Relaxed surfaces of SbSc3Te2 (R-3m)

Miller indices refer to the conventional cell with roughly a = 4.1 Å, c = 30.7 Å. A slab's termination, or an adsorbate's site, needn't be the most stable one. Unless it was free, the lattice is the bulk crystal's, which may come from another functional.

A (01-12) slab with OH added as an adsorbate (HOSb6Sc18Te12), relaxed in RPBE with the first 24 atoms held:
38
Lattice="8.4313 0 0 0 10.6247 0 0 0 25.1736" pbc="T T F"
Te 0 2.205 6.245
Te 4.216 2.205 6.245
Sc 2.108 0.22 7.24
Sc 6.323 0.22 7.24
Sb 0 8.866 7.565
Sb 4.216 8.866 7.565
Sc 2.108 3.414 7.931
Sc 6.323 3.414 7.931
Sc 2.108 7.2 8.68
Sc 6.323 7.2 8.68
Te 0 5.078 9.305
Te 4.216 5.078 9.305
Te 2.108 1.318 9.904
Te 6.323 1.318 9.904
Sc 0 9.909 10.487
Sc 4.216 9.909 10.487
Sc 0 2.803 11.337
Sc 4.216 2.803 11.337
Sb 2.108 8.116 11.337
Sb 6.323 8.116 11.337
Sc 0 6.322 12.187
Sc 4.216 6.322 12.187
Te 2.108 4.289 12.77
Te 6.323 4.289 12.77
Te 0.058 0.539 13.285
Te 4.156 0.543 13.282
Sc 2.11 9.03 13.987
Sc 6.328 9.162 14.237
Sc 2.107 2.182 14.716
Sc 6.332 1.89 14.918
Sb 0.007 7.345 15.107
Sb 4.214 7.351 15.115
Sc 2.111 5.372 15.428
Sc 6.325 5.361 15.425
O 6.333 0.013 15.808
Te 0.007 3.391 16.417
Te 4.215 3.382 16.416
H 6.143 10.427 16.734
